Relaxed structures: Hf4O

One point defect at a time was put into Hf4O: Hf vacancy (13-fold site); N interstitial; H interstitial. The perfect cell has 30 atoms. Its lattice was held, and the atoms relaxed.

Hf4O (R-3), relaxed in r2SCAN+D3(BJ)-ATM:
{"group": "R-3", "cell": {"a": 5.55, "c": 30.468}, "sites": [["Hf", "18f", 0.0006, 0.6682, 0.2072], ["Hf", "18f", 0.0014, 0.6632, 0.3746], ["O", "3a", 0, 0, 0], ["O", "6c", 0, 0, 0.2498]]}

A neutral Hf vacancy (13-fold site) in Hf4O (R-3), 30-atom cell, relaxed in r2SCAN:
29
Lattice="-5.5641 0 0 2.7821 4.8187 0 2.7821 1.6062 -20.3652" pbc="T T T"
Hf 0.934 1.619 -19.127
Hf -1.832 3.195 -19.131
Hf 0.889 4.806 -19.13
O 0.001 3.205 -17.823
Hf -0.925 1.615 -16.511
Hf 1.845 3.215 -16.507
Hf -0.924 4.807 -16.511
Hf 0.939 1.608 -14.03
Hf -1.859 3.211 -14.026
Hf 0.922 4.837 -14.025
O -2.79 1.619 -12.714
Hf -0.947 1.637 -11.416
Hf 1.857 3.21 -11.407
Hf -0.895 4.833 -11.405
O -0.013 3.233 -10.164
Hf 0.931 1.62 -8.954
Hf -1.857 3.246 -8.858
Hf 0.984 4.773 -8.849
O 2.873 4.952 -7.639
Hf -0.957 1.537 -6.319
Hf -0.941 4.706 -6.328
Hf 0.932 1.623 -3.89
Hf -1.875 3.216 -3.87
Hf 0.922 4.801 -3.861
O -0.039 3.209 -2.572
Hf -0.914 1.612 -1.277
Hf 1.833 3.23 -1.325
Hf -0.942 4.78 -1.274
O 2.772 4.812 -0.027

A neutral Hf vacancy (13-fold site) in Hf4O (R-3), 30-atom cell, relaxed in PBEsol:
29
Lattice="-5.5101 0 0 2.755 4.7719 0 2.755 1.5906 -20.2675" pbc="T T T"
Hf 0.925 1.608 -19.034
Hf -1.817 3.174 -19.04
Hf 0.886 4.764 -19.036
O -0.001 3.179 -17.737
Hf -0.919 1.597 -16.431
Hf 1.831 3.182 -16.428
Hf -0.917 4.765 -16.43
Hf 0.921 1.593 -13.958
Hf -1.845 3.18 -13.956
Hf 0.911 4.78 -13.953
O -2.767 1.597 -12.65
Hf -0.94 1.609 -11.362
Hf 1.837 3.175 -11.351
Hf -0.896 4.778 -11.351
O -0.02 3.192 -10.104
Hf 0.925 1.592 -8.898
Hf -1.843 3.195 -8.801
Hf 0.968 4.718 -8.795
O 2.833 4.871 -7.592
Hf -0.943 1.525 -6.289
Hf -0.925 4.649 -6.306
Hf 0.942 1.625 -3.896
Hf -1.852 3.207 -3.859
Hf 0.915 4.781 -3.84
O -0.027 3.184 -2.575
Hf -0.904 1.606 -1.283
Hf 1.82 3.2 -1.318
Hf -0.929 4.745 -1.275
O 2.744 4.771 -0.032

A neutral Hf vacancy (13-fold site) in Hf4O (R-3), 30-atom cell, relaxed in r2SCAN+D3(BJ)-ATM:
29
Lattice="-5.5503 0 0 2.7751 4.8067 0 2.7751 1.6022 -20.3121" pbc="T T T"
Hf 0.931 1.614 -19.077
Hf -1.828 3.19 -19.082
Hf 0.889 4.795 -19.08
O 0.001 3.198 -17.776
Hf -0.923 1.61 -16.468
Hf 1.842 3.206 -16.464
Hf -0.922 4.796 -16.468
Hf 0.935 1.604 -13.993
Hf -1.855 3.203 -13.989
Hf 0.919 4.823 -13.988
O -2.784 1.614 -12.68
Hf -0.945 1.63 -11.386
Hf 1.852 3.202 -11.377
Hf -0.896 4.82 -11.376
O -0.015 3.223 -10.136
Hf 0.93 1.614 -8.927
Hf -1.855 3.233 -8.832
Hf 0.979 4.76 -8.823
O 2.863 4.935 -7.616
Hf -0.954 1.536 -6.303
Hf -0.937 4.695 -6.312
Hf 0.934 1.622 -3.884
Hf -1.871 3.211 -3.863
Hf 0.922 4.791 -3.854
O -0.037 3.202 -2.568
Hf -0.912 1.61 -1.275
Hf 1.83 3.221 -1.322
Hf -0.938 4.771 -1.272
O 2.765 4.801 -0.028

A neutral N interstitial in Hf4O (R-3), 30-atom cell, relaxed in r2SCAN:
{"group": "R3", "cell": {"a": 5.564, "c": 61.096}, "sites": [["Hf", "9b", 0.0004, 0.6685, 0.3965], ["Hf", "9b", 0.0011, 0.6631, 0.8127], ["Hf", "9b", 0.002, 0.3345, 0.7702], ["Hf", "9b", 0.0021, 0.6668, 0.5632], ["Hf", "9b", 0.0038, 0.3413, 0.9369], ["Hf", "9b", 0.0044, 0.3348, 0.0207], ["Hf", "9b", 0.005, 0.667, 0.9795], ["Hf", "9b", 0.0056, 0.3352, 0.5205], ["N", "3a", 0, 0, 0.2917], ["O", "3a", 0, 0, 0.1249], ["O", "3a", 0, 0, 0.3752], ["O", "3a", 0, 0, 0.4999], ["O", "3a", 0, 0, 0.6249], ["O", "3a", 0, 0, 0.875], ["O", "3a", 0, 0, 0.9999]]}

A neutral N interstitial in Hf4O (R-3), 30-atom cell, relaxed in PBEsol:
{"group": "R3", "cell": {"a": 5.51, "c": 60.802}, "sites": [["Hf", "9b", 0.0001, 0.6679, 0.1035], ["Hf", "9b", 0.0004, 0.6715, 0.6873], ["Hf", "9b", 0.0005, 0.3345, 0.5631], ["Hf", "9b", 0.0009, 0.6668, 0.2701], ["Hf", "9b", 0.0016, 0.3371, 0.3126], ["Hf", "9b", 0.0018, 0.3382, 0.8128], ["Hf", "9b", 0.004, 0.6694, 0.5207], ["Hf", "9b", 0.0067, 0.3371, 0.3965], ["N", "3a", 0, 0, 0.7084], ["O", "3a", 0, 0, 0.0001], ["O", "3a", 0, 0, 0.1249], ["O", "3a", 0, 0, 0.3751], ["O", "3a", 0, 0, 0.5001], ["O", "3a", 0, 0, 0.6247], ["O", "3a", 0, 0, 0.8751]]}

A neutral N interstitial in Hf4O (R-3), 30-atom cell, relaxed in r2SCAN+D3(BJ)-ATM:
{"group": "R3", "cell": {"a": 5.55, "c": 60.936}, "sites": [["Hf", "9b", 0.0001, 0.6685, 0.1035], ["Hf", "9b", 0.0003, 0.6715, 0.6872], ["Hf", "9b", 0.0008, 0.3323, 0.8964], ["Hf", "9b", 0.0015, 0.3374, 0.3126], ["Hf", "9b", 0.0016, 0.667, 0.2701], ["Hf", "9b", 0.0019, 0.3386, 0.8129], ["Hf", "9b", 0.0044, 0.67, 0.5207], ["Hf", "9b", 0.0076, 0.3371, 0.3965], ["N", "3a", 0, 0, 0.7083], ["O", "3a", 0, 0, 0.0001], ["O", "3a", 0, 0, 0.125], ["O", "3a", 0, 0, 0.3751], ["O", "3a", 0, 0, 0.5001], ["O", "3a", 0, 0, 0.6248], ["O", "3a", 0, 0, 0.8751]]}

A neutral H interstitial in Hf4O (R-3), 30-atom cell, relaxed in r2SCAN:
31
Lattice="-5.5641 0 0 2.7821 4.8187 0 2.7821 1.6062 -20.3652" pbc="T T T"
O -2.784 1.602 -20.292
Hf 0.935 1.626 -19.03
Hf -1.837 3.194 -19.035
Hf 0.901 4.805 -19.034
O -0.003 3.209 -17.743
Hf -0.924 1.609 -16.446
Hf 1.845 3.212 -16.448
Hf -0.929 4.808 -16.447
Hf 0.929 1.605 -13.975
Hf -1.868 3.207 -13.973
Hf 0.921 4.826 -13.975
O -2.788 1.608 -12.678
Hf -0.956 1.626 -11.385
Hf 1.84 3.192 -11.386
Hf -0.909 4.83 -11.393
O -0.014 3.218 -10.131
Hf 0.883 1.603 -8.868
Hf -1.855 3.244 -8.87
Hf 0.928 4.813 -8.882
O 2.741 4.825 -7.568
Hf -0.873 1.671 -6.29
Hf 1.928 3.163 -6.284
Hf -0.979 4.825 -6.281
H 0.959 4.824 -5.769
Hf 0.94 1.614 -3.779
Hf -1.838 3.202 -3.77
Hf 0.919 4.796 -3.746
O 0.005 3.206 -2.476
Hf -0.892 1.603 -1.196
Hf 1.843 3.226 -1.185
Hf -0.926 4.791 -1.181

A neutral H interstitial in Hf4O (R-3), 30-atom cell, relaxed in PBEsol:
31
Lattice="-5.5101 0 0 2.755 4.7719 0 2.755 1.5906 -20.2675" pbc="T T T"
O -2.758 1.586 -20.192
Hf 0.921 1.609 -18.935
Hf -1.822 3.167 -18.94
Hf 0.897 4.76 -18.938
O -0.004 3.179 -17.655
Hf -0.922 1.592 -16.366
Hf 1.829 3.18 -16.366
Hf -0.922 4.767 -16.367
Hf 0.915 1.589 -13.911
Hf -1.845 3.179 -13.909
Hf 0.911 4.774 -13.909
O -2.762 1.593 -12.622
Hf -0.945 1.608 -11.338
Hf 1.823 3.163 -11.339
Hf -0.907 4.783 -11.344
O -0.014 3.186 -10.086
Hf 0.881 1.588 -8.825
Hf -1.843 3.206 -8.827
Hf 0.914 4.764 -8.832
O 2.724 4.775 -7.537
Hf -0.866 1.65 -6.263
Hf 1.897 3.132 -6.262
Hf -0.955 4.777 -6.258
H 0.957 4.778 -5.718
Hf 0.935 1.598 -3.764
Hf -1.822 3.174 -3.756
Hf 0.917 4.755 -3.718
O 0.005 3.173 -2.463
Hf -0.889 1.591 -1.188
Hf 1.828 3.188 -1.179
Hf -0.919 4.749 -1.178

A neutral H interstitial in Hf4O (R-3), 30-atom cell, relaxed in r2SCAN+D3(BJ)-ATM:
31
Lattice="-5.5503 0 0 2.7751 4.8067 0 2.7751 1.6022 -20.3121" pbc="T T T"
O -2.777 1.598 -20.239
Hf 0.931 1.621 -18.98
Hf -1.833 3.188 -18.984
Hf 0.9 4.793 -18.984
O -0.003 3.201 -17.696
Hf -0.924 1.604 -16.403
Hf 1.842 3.204 -16.405
Hf -0.927 4.798 -16.403
Hf 0.925 1.602 -13.939
Hf -1.862 3.2 -13.937
Hf 0.918 4.812 -13.939
O -2.781 1.603 -12.645
Hf -0.952 1.621 -11.356
Hf 1.837 3.185 -11.357
Hf -0.908 4.818 -11.364
O -0.014 3.209 -10.104
Hf 0.925 4.802 -8.858
Hf 0.883 1.6 -8.843
Hf -1.851 3.234 -8.846
O 2.734 4.813 -7.548
Hf -0.87 1.67 -6.272
Hf 1.923 3.153 -6.268
Hf -0.976 4.813 -6.264
H 0.957 4.812 -5.757
Hf 0.937 1.608 -3.769
Hf -1.835 3.194 -3.761
Hf 0.918 4.784 -3.738
O 0.005 3.198 -2.47
Hf -0.892 1.599 -1.193
Hf 1.839 3.216 -1.182
Hf -0.923 4.781 -1.178
